Relaxed structures from a DFT study of Co substituting for Si at the Σ5 (310)[001] symmetric tilt grain boundary in fluorite CoSi2

They can include metastable forms and reference structures, such as a clean host or a free molecule. Learned potentials proposed many of the starting structures, and made any amorphous part.

A periodic cell (Co59Si115), relaxed in r2SCAN with the first 30 atoms held:
174
Lattice="10.6311 0 0 0 8.4046 0 0 0 24.8159" pbc="T T T"
Co 2.725 0.786 0.029
Si 3.656 7.072 0.006
Co 8.019 0.847 0.064
Si 0.061 6.964 0.959
Si 1.296 2.67 1.147
Si 9.299 2.707 1.142
Si 6.72 2.503 1.173
Si 3.938 2.69 1.153
Co 5.468 6.508 1.215
Co 7.831 4.404 1.833
Si 4.041 0.046 1.969
Si 6.635 0.032 1.978
Si 9.235 0.237 1.963
Si 1.421 0.259 1.953
Co 2.629 4.325 1.968
Co 8.079 4.057 22.852
Si 1.355 8.123 22.975
Si 9.35 8.109 22.986
Si 1.401 2.174 23.518
Si 9.254 2.189 23.509
Co 5.449 6.568 23.541
Si 6.733 2.352 23.583
Si 3.936 2.537 23.591
Co 0.077 6.292 23.7
Co 10.608 3.738 24.37
Si 6.377 4.64 24.621
Co 4.04 4.792 24.641
Si 8.87 5.306 24.746
Si 1.798 5.151 24.792
Si 7.248 7.15 24.793
Co 5.314 1.772 2.719
Co 10.605 1.851 2.804
Si 1.354 5.99 2.814
Si 9.259 5.997 2.774
Si 3.975 5.964 2.873
Si 6.676 6.002 3.003
Si 9.231 3.527 3.613
Co 2.655 7.71 3.634
Si 1.341 3.504 3.66
Si 3.983 3.466 3.665
Si 6.611 3.477 3.65
Co 8 7.719 3.671
Co 10.595 5.185 4.438
Si 1.312 0.977 4.489
Si 3.999 0.97 4.492
Si 6.618 0.965 4.503
Si 9.304 0.997 4.503
Co 5.302 5.138 4.559
Co 2.664 2.635 5.336
Co 7.94 2.655 5.314
Si 1.322 6.848 5.323
Si 3.973 6.846 5.343
Si 6.637 6.858 5.371
Si 9.293 6.855 5.351
Si 1.323 4.346 6.124
Si 9.28 4.342 6.142
Co 5.303 0.126 6.196
Co 10.618 0.125 6.163
Si 3.972 4.302 6.211
Si 6.636 4.317 6.224
Si 1.323 1.799 7.004
Si 9.27 1.805 7.006
Co 2.65 5.998 7.031
Co 7.963 6.016 7.036
Si 3.967 1.793 7.053
Si 6.633 1.808 7.05
Co 0.003 3.511 7.789
Si 1.314 7.681 7.822
Si 9.274 7.715 7.849
Co 5.307 3.493 7.921
Si 3.994 7.658 7.876
Si 6.606 7.662 7.9
Co 2.608 0.906 8.733
Si 3.915 5.125 8.732
Si 6.706 5.127 8.723
Si 1.294 5.191 8.685
Si 9.336 5.203 8.671
Co 7.94 0.941 8.757
Si 9.303 2.63 9.409
Si 1.297 2.636 9.464
Si 3.9 2.66 9.489
Co 10.625 6.98 9.538
Si 6.647 2.707 9.646
Co 5.303 6.746 9.646
Si 3.954 0.057 10.349
Si 6.605 0.061 10.381
Co 8.175 4.295 10.409
Si 9.297 0.233 10.539
Co 2.525 4.271 10.481
Si 1.26 0.24 10.556
Co 5.168 1.816 11.146
Si 1.311 6.115 11.119
Si 9.271 6.144 11.121
Co 10.56 2.073 11.177
Si 6.703 5.839 11.186
Si 3.862 6.013 11.178
Co 10.628 4.559 12.116
Co 6.583 3.6 12.275
Si 4.214 3.735 12.257
Si 3.368 1.217 12.384
Si 6.965 1.319 12.41
Si 8.822 3.119 12.444
Co 2.549 7.538 12.449
Co 7.963 7.633 12.418
Si 1.725 2.998 12.472
Co 10.554 1.665 13.531
Co 5.153 1.866 13.629
Si 6.701 5.749 13.559
Si 1.329 5.753 13.584
Si 9.301 5.827 13.582
Si 3.889 5.925 13.578
Co 2.805 4.048 14.282
Si 1.287 8.337 14.332
Si 9.304 8.313 14.338
Co 7.998 4.124 14.391
Si 3.965 8.372 14.389
Si 6.604 8.365 14.376
Co 5.315 6.648 15.113
Si 1.345 2.41 15.167
Si 9.273 2.413 15.221
Co 0.019 6.624 15.212
Si 6.651 2.469 15.267
Si 3.946 2.426 15.414
Co 7.954 0.715 16.039
Si 1.388 4.918 16.023
Co 2.636 0.704 16.075
Si 9.293 4.945 16.069
Si 4.016 4.953 16.067
Si 6.643 4.961 16.078
Co 0.025 3.262 16.84
Si 1.331 7.437 16.901
Si 4.007 7.455 16.903
Si 6.623 7.452 16.892
Si 9.301 7.46 16.887
Co 5.328 3.287 16.966
Si 1.319 1.565 17.73
Si 6.645 1.567 17.745
Si 9.31 1.57 17.71
Co 2.685 5.771 17.732
Co 7.959 5.793 17.748
Si 3.991 1.555 17.77
Si 1.347 4.077 18.55
Si 9.296 4.074 18.533
Si 3.981 4.092 18.627
Si 6.659 4.11 18.618
Co 0.005 8.285 18.581
Co 5.322 8.28 18.604
Co 2.652 2.384 19.426
Co 7.979 2.401 19.422
Si 1.345 6.597 19.424
Si 9.307 6.605 19.419
Si 3.991 6.599 19.468
Si 6.657 6.61 19.471
Si 1.357 0.682 20.247
Si 9.299 0.715 20.224
Co 10.617 4.887 20.211
Si 4.008 0.73 20.3
Si 6.642 0.732 20.28
Co 5.314 4.906 20.332
Si 1.276 3.17 21.065
Si 9.331 3.185 21.083
Si 3.925 3.253 21.109
Si 6.695 3.253 21.116
Co 2.673 7.451 21.172
Co 8.029 7.479 21.158
Si 1.322 5.752 21.846
Si 6.737 5.719 21.898
Si 9.331 5.733 21.911
Co 10.63 1.373 21.958
Co 5.316 1.633 22.033
Si 3.955 5.669 22.056
Co 2.455 4.044 22.776
Si 4.029 8.323 22.784
Si 6.657 8.323 22.751

A periodic cell (Co59Si115), relaxed in r2SCAN with the first 30 atoms held:
174
Lattice="10.6311 0 0 0 8.4046 0 0 0 24.8159" pbc="T T T"
Co 2.725 0.786 0.029
Si 3.656 7.072 0.006
Co 8.019 0.847 0.064
Si 0.061 6.964 0.959
Si 1.296 2.67 1.147
Si 9.299 2.707 1.142
Si 6.72 2.503 1.173
Si 3.938 2.69 1.153
Co 5.468 6.508 1.215
Co 7.831 4.404 1.833
Si 4.041 0.046 1.969
Si 6.635 0.032 1.978
Si 9.235 0.237 1.963
Si 1.421 0.259 1.953
Co 2.629 4.325 1.968
Co 8.079 4.057 22.852
Si 1.355 8.123 22.975
Si 9.35 8.109 22.986
Si 1.401 2.174 23.518
Si 9.254 2.189 23.509
Co 5.449 6.568 23.541
Si 6.733 2.352 23.583
Si 3.936 2.537 23.591
Co 0.077 6.292 23.7
Co 10.608 3.738 24.37
Si 6.377 4.64 24.621
Co 4.04 4.792 24.641
Si 8.87 5.306 24.746
Si 1.798 5.151 24.792
Si 7.248 7.15 24.793
Co 5.315 1.778 2.725
Co 10.609 1.855 2.806
Si 1.366 5.998 2.811
Si 9.253 6.002 2.778
Si 3.995 5.955 2.892
Si 6.662 5.996 3.018
Si 9.232 3.532 3.619
Co 2.671 7.721 3.632
Si 1.353 3.503 3.671
Si 3.986 3.471 3.683
Si 6.615 3.481 3.662
Co 7.989 7.728 3.673
Co 10.603 5.193 4.441
Si 1.333 0.999 4.482
Si 4.011 0.979 4.51
Si 6.616 0.978 4.523
Si 9.293 1.017 4.5
Co 5.313 5.132 4.612
Co 7.941 2.672 5.335
Si 1.333 6.857 5.294
Si 4.001 6.878 5.345
Si 9.295 6.87 5.335
Co 2.683 2.64 5.373
Si 6.633 6.885 5.383
Co 10.628 0.154 6.136
Si 1.341 4.361 6.125
Si 9.283 4.361 6.148
Co 5.305 0.163 6.249
Si 4.018 4.272 6.278
Si 6.623 4.304 6.294
Si 1.301 1.842 7.023
Si 9.313 1.868 7.016
Co 2.693 6.006 6.993
Co 7.961 6.035 7.035
Si 3.92 1.777 7.124
Si 6.693 1.808 7.091
Si 1.37 7.679 7.698
Co 0.015 3.588 7.831
Si 9.272 7.742 7.773
Si 3.973 7.707 7.943
Si 6.655 7.722 7.919
Co 5.319 3.397 8.092
Si 3.968 5.173 8.706
Si 6.705 5.18 8.73
Si 1.312 5.296 8.66
Si 9.4 5.343 8.662
Co 2.448 0.881 8.837
Co 8.082 0.982 8.812
Si 1.263 2.717 9.539
Si 3.73 2.654 9.549
Si 9.388 2.724 9.537
Co 0.092 7.306 9.529
Co 5.321 6.815 9.625
Si 6.898 2.825 9.685
Si 6.634 0.1 10.366
Co 2.535 4.427 10.389
Co 8.252 4.497 10.382
Si 3.955 0.172 10.513
Si 9.303 0.396 10.715
Si 1.406 0.382 10.855
Co 5.309 1.947 10.923
Si 1.369 6.284 11.072
Si 9.286 6.373 11.067
Si 6.72 5.947 11.178
Si 3.914 6.073 11.164
Co 0.013 2.153 11.412
Co 10.586 4.758 11.916
Si 4.213 3.695 12.107
Co 6.63 3.631 12.218
Si 1.725 3.425 12.28
Si 6.899 1.364 12.395
Si 8.867 3.328 12.39
Co 2.675 7.552 12.447
Co 7.899 7.688 12.427
Co 2.18 1.516 13.488
Si 10.514 1.477 13.46
Co 4.999 1.87 13.474
Si 1.317 5.662 13.533
Si 6.68 5.74 13.544
Si 9.303 5.754 13.537
Si 3.923 5.854 13.566
Co 2.805 3.97 14.214
Si 4.002 8.369 14.252
Si 6.559 8.353 14.336
Co 7.964 4.102 14.373
Si 1.392 8.029 14.364
Si 9.208 8.143 14.356
Co 5.303 6.63 15.116
Si 6.569 2.446 15.153
Co 0.009 6.537 15.195
Si 1.354 2.5 15.324
Si 9.236 2.468 15.268
Si 3.997 2.418 15.363
Co 2.635 0.708 15.962
Co 7.931 0.72 15.993
Si 1.381 4.904 16.036
Si 4.004 4.931 16.042
Si 6.634 4.947 16.07
Si 9.26 4.914 16.07
Co 0.007 3.251 16.893
Co 5.328 3.262 16.933
Si 1.329 7.428 16.891
Si 6.61 7.446 16.879
Si 9.291 7.444 16.874
Si 3.993 7.459 16.863
Si 1.33 1.534 17.723
Si 3.978 1.538 17.731
Si 6.642 1.56 17.728
Si 9.282 1.55 17.712
Co 2.683 5.764 17.713
Co 7.947 5.79 17.744
Co 0.001 8.275 18.548
Si 1.35 4.075 18.566
Si 3.991 4.08 18.606
Si 6.641 4.097 18.603
Si 9.271 4.072 18.554
Co 5.305 8.278 18.585
Co 2.657 2.365 19.402
Co 7.966 2.39 19.422
Si 1.339 6.588 19.415
Si 9.303 6.6 19.416
Si 3.986 6.591 19.453
Si 6.645 6.609 19.462
Si 1.346 0.674 20.235
Si 9.3 0.705 20.212
Co 10.614 4.884 20.217
Si 4.007 0.722 20.294
Si 6.63 0.722 20.27
Co 5.307 4.902 20.325
Si 1.28 3.16 21.054
Si 3.919 3.246 21.098
Si 6.689 3.249 21.114
Si 9.327 3.178 21.082
Co 2.666 7.449 21.161
Co 8.024 7.475 21.155
Si 1.322 5.751 21.847
Si 6.731 5.714 21.892
Si 9.326 5.733 21.914
Co 10.629 1.37 21.954
Co 5.313 1.629 22.033
Si 3.954 5.666 22.05
Co 2.454 4.04 22.771
Si 4.026 8.317 22.778
Si 6.656 8.322 22.751

A periodic cell (Co59Si115), relaxed in r2SCAN with the first 30 atoms held:
174
Lattice="10.6311 0 0 0 8.4046 0 0 0 24.8159" pbc="T T T"
Co 2.725 0.786 0.029
Si 3.656 7.072 0.006
Co 8.019 0.847 0.064
Si 0.061 6.964 0.959
Si 1.296 2.67 1.147
Si 9.299 2.707 1.142
Si 6.72 2.503 1.173
Si 3.938 2.69 1.153
Co 5.468 6.508 1.215
Co 7.831 4.404 1.833
Si 4.041 0.046 1.969
Si 6.635 0.032 1.978
Si 9.235 0.237 1.963
Si 1.421 0.259 1.953
Co 2.629 4.325 1.968
Co 8.079 4.057 22.852
Si 1.355 8.123 22.975
Si 9.35 8.109 22.986
Si 1.401 2.174 23.518
Si 9.254 2.189 23.509
Co 5.449 6.568 23.541
Si 6.733 2.352 23.583
Si 3.936 2.537 23.591
Co 0.077 6.292 23.7
Co 10.608 3.738 24.37
Si 6.377 4.64 24.621
Co 4.04 4.792 24.641
Si 8.87 5.306 24.746
Si 1.798 5.151 24.792
Si 7.248 7.15 24.793
Co 5.313 1.774 2.725
Co 10.605 1.856 2.814
Si 1.352 5.995 2.829
Si 9.265 6.004 2.789
Si 3.958 5.984 2.875
Si 6.695 6.025 2.998
Si 6.608 3.497 3.643
Si 9.24 3.545 3.614
Co 2.645 7.733 3.647
Si 1.329 3.529 3.665
Si 3.982 3.478 3.664
Co 8.012 7.743 3.676
Si 1.308 1 4.505
Si 3.994 0.999 4.511
Si 6.625 0.99 4.508
Si 9.316 1.017 4.534
Co 5.304 5.168 4.542
Co 10.596 5.207 4.486
Co 2.652 2.683 5.347
Co 7.94 2.694 5.306
Si 1.315 6.889 5.34
Si 3.982 6.879 5.348
Si 6.629 6.895 5.362
Si 9.314 6.916 5.356
Co 5.321 0.169 6.227
Si 1.27 4.349 6.205
Si 3.981 4.335 6.196
Si 6.641 4.359 6.205
Si 9.282 4.371 6.178
Co 10.63 0.197 6.26
Si 1.369 1.891 6.992
Si 9.223 1.909 7.004
Co 2.652 6.004 7.025
Co 7.958 6.074 7.019
Si 3.965 1.823 7.062
Si 6.661 1.843 7.072
Si 1.385 7.667 7.815
Si 9.225 7.727 7.846
Co 5.307 3.518 7.893
Si 4.004 7.684 7.876
Si 6.668 7.763 7.914
Co 10.567 3.505 7.956
Si 9.361 5.304 8.641
Co 0.019 1.041 8.701
Si 6.722 5.134 8.681
Si 1.304 5.234 8.699
Si 3.966 5.175 8.71
Co 2.583 0.941 8.76
Co 8.057 1.073 8.821
Si 3.926 2.692 9.492
Co 0.009 7.079 9.535
Si 1.352 2.746 9.574
Si 6.625 2.73 9.634
Co 5.378 6.786 9.624
Si 3.994 0.085 10.327
Co 8.282 4.215 10.279
Si 6.641 0.107 10.366
Co 2.603 4.378 10.445
Si 9.234 0.233 10.638
Si 1.326 0.271 10.654
Co 5.192 1.815 11.134
Si 6.772 5.741 11.13
Si 9.29 6.142 11.079
Si 1.366 6.194 11.091
Co 10.499 2.067 11.198
Si 3.929 6.076 11.171
Co 0.061 4.609 11.991
Co 6.608 3.588 12.2
Si 4.272 3.755 12.188
Si 1.78 3.045 12.261
Si 3.391 1.238 12.372
Si 6.982 1.289 12.415
Si 8.838 3.218 12.359
Co 7.925 7.527 12.424
Co 2.597 7.546 12.473
Si 10.55 1.403 13.284
Si 1.347 5.691 13.547
Si 6.702 5.676 13.533
Si 9.342 5.708 13.542
Co 5.171 1.875 13.611
Si 3.913 5.879 13.564
Co 2.795 3.971 14.211
Si 9.216 8.118 14.342
Co 8.009 4.053 14.354
Si 1.384 8.161 14.357
Si 6.599 8.32 14.363
Si 3.996 8.352 14.375
Si 1.365 2.373 15.14
Co 5.317 6.601 15.108
Si 9.278 2.377 15.183
Co 0.03 6.535 15.202
Si 6.657 2.415 15.272
Si 3.953 2.38 15.395
Co 7.982 0.663 16.019
Si 1.402 4.849 16.002
Si 4.015 4.898 16.042
Co 2.625 0.663 16.059
Si 6.652 4.909 16.056
Si 9.287 4.876 16.051
Co 0.033 3.185 16.809
Si 1.327 7.381 16.907
Si 4.009 7.412 16.896
Si 6.632 7.404 16.885
Si 9.318 7.396 16.89
Co 5.326 3.239 16.954
Si 1.333 1.516 17.741
Si 6.657 1.524 17.731
Si 9.308 1.524 17.713
Co 2.686 5.72 17.711
Co 7.967 5.739 17.736
Si 3.99 1.516 17.763
Si 1.339 4.032 18.534
Si 9.31 4.024 18.517
Si 3.991 4.056 18.619
Si 6.653 4.073 18.61
Co 0.008 8.248 18.569
Co 5.326 8.245 18.591
Co 2.657 2.355 19.423
Co 7.98 2.37 19.417
Si 1.353 6.562 19.412
Si 9.303 6.572 19.412
Si 3.987 6.569 19.454
Si 6.666 6.579 19.458
Si 1.353 0.658 20.244
Si 9.309 0.689 20.218
Co 10.619 4.861 20.2
Si 4.014 0.703 20.292
Si 6.639 0.707 20.273
Co 5.315 4.885 20.325
Si 1.282 3.152 21.061
Si 3.923 3.236 21.104
Si 6.7 3.236 21.109
Si 9.329 3.168 21.079
Co 2.672 7.431 21.166
Co 8.03 7.461 21.154
Si 1.315 5.738 21.841
Si 6.73 5.705 21.894
Si 9.337 5.719 21.906
Co 10.63 1.366 21.956
Co 5.317 1.622 22.031
Si 3.963 5.656 22.053
Si 6.66 8.316 22.749
Co 2.457 4.039 22.774
Si 4.027 8.312 22.777

A periodic cell (Co59Si115, net moment 1.1 μB), relaxed in r2SCAN with the first 30 atoms held:
174
Lattice="10.6311 0 0 0 8.4046 0 0 0 24.8159" pbc="T T T"
Co 2.725 0.786 0.029
Si 3.656 7.072 0.006
Co 8.019 0.847 0.064
Si 0.061 6.964 0.959
Si 1.296 2.67 1.147
Si 9.299 2.707 1.142
Si 6.72 2.503 1.173
Si 3.938 2.69 1.153
Co 5.468 6.508 1.215
Co 7.831 4.404 1.833
Si 4.041 0.046 1.969
Si 6.635 0.032 1.978
Si 9.235 0.237 1.963
Si 1.421 0.259 1.953
Co 2.629 4.325 1.968
Co 8.079 4.057 22.852
Si 1.355 8.123 22.975
Si 9.35 8.109 22.986
Si 1.401 2.174 23.518
Si 9.254 2.189 23.509
Co 5.449 6.568 23.541
Si 6.733 2.352 23.583
Si 3.936 2.537 23.591
Co 0.077 6.292 23.7
Co 10.608 3.738 24.37
Si 6.377 4.64 24.621
Co 4.04 4.792 24.641
Si 8.87 5.306 24.746
Si 1.798 5.151 24.792
Si 7.248 7.15 24.793
Co 5.314 1.776 2.721
Co 10.606 1.854 2.807
Si 1.361 5.997 2.812
Si 9.255 6.002 2.774
Si 3.979 5.968 2.879
Si 6.673 6.005 3.007
Si 9.232 3.531 3.616
Co 2.656 7.724 3.629
Si 1.344 3.51 3.664
Si 3.986 3.473 3.668
Si 6.61 3.484 3.654
Co 8 7.728 3.671
Co 10.6 5.197 4.435
Si 1.32 0.995 4.493
Si 4.002 0.983 4.5
Si 6.62 0.976 4.505
Si 9.306 1.008 4.513
Co 5.303 5.146 4.572
Co 2.675 2.65 5.347
Co 7.938 2.667 5.321
Si 1.318 6.875 5.312
Si 3.982 6.871 5.335
Si 9.307 6.881 5.343
Si 6.633 6.877 5.368
Si 1.332 4.366 6.125
Si 9.273 4.361 6.129
Co 5.306 0.148 6.207
Co 0.002 0.157 6.182
Si 3.982 4.313 6.234
Si 6.627 4.321 6.239
Si 1.343 1.829 7.026
Si 9.272 1.834 7.017
Co 2.65 6.038 6.999
Co 7.966 6.037 7.013
Si 3.975 1.822 7.085
Si 6.643 1.822 7.067
Co 10.623 3.536 7.785
Si 1.361 7.737 7.816
Si 9.261 7.74 7.817
Si 3.999 7.682 7.895
Si 6.617 7.685 7.904
Co 5.31 3.493 7.979
Si 1.257 5.277 8.636
Si 9.362 5.277 8.645
Si 6.727 5.149 8.702
Si 3.889 5.152 8.696
Co 2.649 0.955 8.787
Co 7.966 0.96 8.78
Si 1.289 2.663 9.466
Si 9.328 2.664 9.461
Co 10.626 7.116 9.539
Co 5.308 6.709 9.625
Si 3.889 2.784 9.663
Si 6.73 2.786 9.668
Si 3.993 0.005 10.381
Si 6.624 0.006 10.378
Co 2.407 4.402 10.355
Co 8.212 4.402 10.361
Si 1.327 0.328 10.611
Si 9.291 0.329 10.606
Co 5.308 1.746 11.093
Si 1.389 6.277 11.088
Si 9.233 6.278 11.089
Si 3.915 5.856 11.18
Si 6.7 5.854 11.181
Co 10.623 2.152 11.315
Co 10.627 4.744 11.932
Co 4.003 3.58 12.217
Co 6.619 3.575 12.217
Si 3.541 1.307 12.385
Si 7.078 1.303 12.383
Si 1.747 3.293 12.356
Si 8.875 3.294 12.357
Co 2.692 7.606 12.429
Co 7.927 7.604 12.429
Si 10.625 1.446 13.374
Si 1.304 5.771 13.546
Si 9.319 5.772 13.546
Co 5.311 1.776 13.624
Si 3.931 5.694 13.557
Si 6.689 5.689 13.556
Si 1.432 8.186 14.346
Si 9.191 8.187 14.347
Co 2.601 4.065 14.362
Co 8.022 4.065 14.362
Si 4.028 8.316 14.366
Si 6.598 8.319 14.37
Co 5.313 6.572 15.116
Si 1.344 2.396 15.232
Si 9.283 2.399 15.236
Co 10.628 6.61 15.209
Si 3.956 2.432 15.291
Si 6.671 2.432 15.288
Co 2.659 0.679 16.049
Co 7.97 0.682 16.055
Si 1.328 4.904 16.064
Si 3.974 4.913 16.063
Si 6.654 4.915 16.065
Si 9.299 4.905 16.06
Co 0 3.206 16.891
Co 5.314 3.254 16.929
Si 1.331 7.415 16.904
Si 4.014 7.414 16.892
Si 6.617 7.415 16.881
Si 9.305 7.419 16.912
Si 1.339 1.53 17.739
Si 3.995 1.538 17.738
Si 6.639 1.544 17.746
Si 9.295 1.533 17.742
Co 2.673 5.753 17.744
Co 7.959 5.757 17.743
Si 1.346 4.051 18.559
Si 3.987 4.071 18.611
Si 6.64 4.079 18.603
Si 9.281 4.051 18.553
Co 0.011 8.264 18.576
Co 5.32 8.257 18.598
Co 2.666 2.364 19.421
Co 7.963 2.381 19.432
Si 1.341 6.581 19.432
Si 9.305 6.584 19.419
Si 3.989 6.582 19.465
Si 6.658 6.591 19.461
Si 1.358 0.672 20.247
Si 9.302 0.7 20.224
Co 10.616 4.872 20.219
Si 4.011 0.713 20.293
Si 6.633 0.712 20.28
Co 5.313 4.892 20.323
Si 1.282 3.156 21.06
Si 3.925 3.243 21.105
Si 6.691 3.245 21.118
Si 9.326 3.172 21.085
Co 2.671 7.442 21.174
Co 8.027 7.467 21.156
Si 1.321 5.745 21.851
Si 6.729 5.71 21.894
Si 9.33 5.727 21.914
Co -0.001 1.366 21.959
Co 5.315 1.625 22.034
Si 3.962 5.663 22.05
Co 2.458 4.039 22.773
Si 4.029 8.316 22.781
Si 6.658 8.318 22.751

A periodic cell (Co59Si115, net moment 1.4 μB), relaxed in r2SCAN with the first 30 atoms held:
174
Lattice="10.6311 0 0 0 8.4046 0 0 0 24.8159" pbc="T T T"
Co 2.725 0.786 0.029
Si 3.656 7.072 0.006
Co 8.019 0.847 0.064
Si 0.061 6.964 0.959
Si 1.296 2.67 1.147
Si 9.299 2.707 1.142
Si 6.72 2.503 1.173
Si 3.938 2.69 1.153
Co 5.468 6.508 1.215
Co 7.831 4.404 1.833
Si 4.041 0.046 1.969
Si 6.635 0.032 1.978
Si 9.235 0.237 1.963
Si 1.421 0.259 1.953
Co 2.629 4.325 1.968
Co 8.079 4.057 22.852
Si 1.355 8.123 22.975
Si 9.35 8.109 22.986
Si 1.401 2.174 23.518
Si 9.254 2.189 23.509
Co 5.449 6.568 23.541
Si 6.733 2.352 23.583
Si 3.936 2.537 23.591
Co 0.077 6.292 23.7
Co 10.608 3.738 24.37
Si 6.377 4.64 24.621
Co 4.04 4.792 24.641
Si 8.87 5.306 24.746
Si 1.798 5.151 24.792
Si 7.248 7.15 24.793
Co 5.314 1.777 2.722
Co 10.605 1.854 2.806
Si 1.357 5.994 2.819
Si 9.257 6 2.78
Si 3.975 5.97 2.879
Si 6.676 6.007 3.008
Si 9.233 3.53 3.622
Co 2.654 7.72 3.636
Si 1.34 3.51 3.664
Si 3.983 3.473 3.671
Si 6.612 3.484 3.659
Co 8 7.729 3.672
Co 10.598 5.194 4.447
Si 1.312 0.99 4.497
Si 3.999 0.982 4.499
Si 6.619 0.977 4.511
Si 9.304 1.008 4.512
Co 5.3 5.148 4.567
Co 2.664 2.648 5.346
Co 7.941 2.665 5.333
Si 1.321 6.866 5.329
Si 3.977 6.867 5.347
Si 9.298 6.876 5.35
Si 6.629 6.88 5.373
Si 1.327 4.361 6.141
Si 9.276 4.36 6.149
Co 10.62 0.148 6.181
Co 5.304 0.15 6.21
Si 3.976 4.315 6.226
Si 6.633 4.334 6.234
Si 1.322 1.827 7.021
Si 9.269 1.827 7.033
Co 2.657 6.024 7.032
Co 7.958 6.048 7.02
Si 3.961 1.817 7.073
Si 6.64 1.822 7.083
Co 0.001 3.535 7.817
Si 1.33 7.71 7.818
Co 5.309 3.507 7.949
Si 3.988 7.697 7.89
Si 6.614 7.707 7.944
Si 9.258 7.743 7.853
Si 9.344 5.258 8.645
Si 1.301 5.227 8.685
Si 3.935 5.169 8.73
Si 6.683 5.179 8.702
Co 2.591 0.947 8.771
Co 7.949 0.966 8.806
Si 1.284 2.682 9.51
Si 3.897 2.693 9.517
Si 9.303 2.656 9.454
Co 10.629 7.04 9.543
Si 6.674 2.732 9.695
Co 5.306 6.809 9.653
Co 8.146 4.376 10.337
Si 3.99 0.115 10.356
Co 2.541 4.33 10.465
Si 6.638 0.158 10.564
Si 1.275 0.279 10.588
Si 9.243 0.256 10.604
Si 1.372 6.213 11.092
Si 9.242 6.2 11.092
Co 5.177 1.887 11.165
Si 6.689 5.889 11.176
Si 3.891 6.054 11.181
Co 10.557 2.092 11.292
Co 0.042 4.644 11.955
Co 6.519 3.65 12.242
Si 8.797 3.352 12.269
Si 4.17 3.791 12.278
Si 3.406 1.229 12.406
Si 1.758 3.076 12.391
Co 7.909 7.516 12.409
Co 2.604 7.545 12.477
Si 10.551 1.444 13.374
Si 1.307 5.731 13.541
Si 9.332 5.671 13.541
Co 8.201 1.559 13.59
Co 5.328 1.725 13.561
Si 6.691 5.714 13.563
Si 3.889 5.904 13.598
Si 6.577 8.325 14.247
Co 7.975 4.024 14.339
Co 2.72 4.064 14.275
Si 9.182 8.027 14.34
Si 1.353 8.173 14.351
Si 4.014 8.346 14.379
Co 5.325 6.612 15.128
Si 1.363 2.434 15.198
Co 10.625 6.552 15.207
Si 4.003 2.408 15.264
Si 6.622 2.428 15.26
Si 9.3 2.477 15.343
Co 2.632 0.705 16.018
Co 7.982 0.69 15.981
Si 1.385 4.899 16.039
Si 4.003 4.917 16.048
Si 6.653 4.928 16.06
Si 9.273 4.908 16.066
Co 0.039 3.242 16.887
Co 5.32 3.253 16.921
Si 1.332 7.418 16.886
Si 4.01 7.447 16.888
Si 6.636 7.446 16.866
Si 9.301 7.424 16.902
Si 1.345 1.54 17.733
Si 3.985 1.545 17.724
Si 6.658 1.539 17.719
Si 9.307 1.535 17.726
Co 2.694 5.763 17.723
Co 7.955 5.767 17.742
Si 1.367 4.068 18.565
Si 3.996 4.074 18.606
Si 6.642 4.083 18.597
Si 9.292 4.062 18.551
Co 0.011 8.266 18.561
Co 5.327 8.274 18.587
Co 2.67 2.368 19.418
Co 7.974 2.378 19.409
Si 1.352 6.587 19.42
Si 9.307 6.589 19.416
Si 3.997 6.594 19.459
Si 6.657 6.598 19.458
Si 1.359 0.673 20.238
Si 9.309 0.7 20.219
Co 10.623 4.879 20.216
Si 4.016 0.716 20.288
Si 6.638 0.721 20.274
Co 5.316 4.897 20.32
Si 1.285 3.157 21.059
Si 3.929 3.247 21.104
Si 6.697 3.244 21.107
Si 9.328 3.176 21.077
Co 8.028 7.472 21.149
Co 2.675 7.446 21.17
Si 1.326 5.751 21.848
Si 6.733 5.713 21.891
Si 9.331 5.728 21.911
Co 0 1.369 21.956
Co 5.318 1.628 22.032
Si 3.961 5.664 22.05
Si 6.659 8.318 22.748
Co 2.458 4.041 22.772
Si 4.03 8.32 22.78
